Relaxed structures: F-43m ZnS(110) on Fm-3m ThO2(110)

1 cell of ZnS(110) on 1 of ThO2(110), with [1-10] along [1-10]; the film is strained by +4.1% and +4.1% in the plane and −2.5% along its normal. The learned potential PET-MAD placed the film on the substrate, for up to three pairs of terminations. DFT then relaxed up to 6 Å on each side of the interface, with the rest of the substrate held and the rest of the film rigid, and the same atoms of each slab alone.

The interface (20 O, 10 S, 10 Th and 10 Zn atoms), relaxed in r2SCAN+rVV10:
50
Lattice="3.9524 0 0 0 5.5896 0 0 0 50.4" pbc="T T F"
O 0 1.472 7.027
O 0 4.104 7.03
Th 1.982 2.789 7.133
Th 0.002 5.585 8.804
O 1.979 1.411 8.929
O 1.977 4.168 8.93
O 3.951 1.395 10.904
Th 1.978 2.793 10.923
O 3.952 4.188 10.902
Th 0 0 12.873
O 1.976 1.397 12.873
O 1.976 4.192 12.873
O 0 1.397 14.849
Th 1.976 2.795 14.849
O 0 4.192 14.849
Th 0 0 16.826
O 1.976 1.397 16.826
O 1.976 4.192 16.826
O 0 1.397 18.802
Th 1.976 2.795 18.802
O 0 4.192 18.802
Th 0 0 20.76
O 1.976 1.395 20.77
O 1.976 4.189 20.783
O 0 1.412 22.708
Th 1.976 2.768 22.79
O 0 4.212 22.788
O 1.976 1.175 24.453
Th 0 0.026 24.626
O 1.976 4.131 24.88
Zn 1.977 3.211 26.627
S 0.001 2.033 26.808
S 1.977 4.815 28.45
Zn 0.001 0.556 28.602
Zn 1.978 3.378 30.336
S 0.002 2.037 30.401
Zn 0.004 0.565 32.216
S 1.979 4.809 32.216
S 0.002 2.014 34.066
Zn 1.98 3.36 34.066
Zn 0.004 0.565 35.917
S 1.979 4.809 35.916
S 0.002 2.014 37.766
Zn 1.98 3.36 37.767
Zn 0.004 0.555 39.591
S 1.978 4.792 39.628
S 0.002 2.008 41.47
Zn 1.98 3.348 41.532
Zn 3.952 0.173 42.858
S 1.976 4.749 43.378

The strained slab of F-43m ZnS(110) alone (10 S and 10 Zn atoms), relaxed in r2SCAN+rVV10:
20
Lattice="3.9524 0 0 0 5.5896 0 0 0 30.24" pbc="T T F"
S 0.002 1.926 6.733
Zn 1.978 2.939 7.253
Zn 0.006 0.524 8.579
S 1.981 4.774 8.642
S 0.005 1.968 10.485
Zn 1.983 3.32 10.518
Zn 0.006 0.537 12.345
S 1.981 4.781 12.344
S 0.005 1.986 14.194
Zn 1.982 3.332 14.195
Zn 0.006 0.537 16.045
S 1.981 4.781 16.045
S 0.005 1.986 17.895
Zn 1.982 3.332 17.895
Zn 0.007 0.527 19.72
S 1.981 4.764 19.757
S 0.004 1.98 21.599
Zn 1.983 3.32 21.661
Zn 0.002 0.145 22.986
S 1.979 4.721 23.507
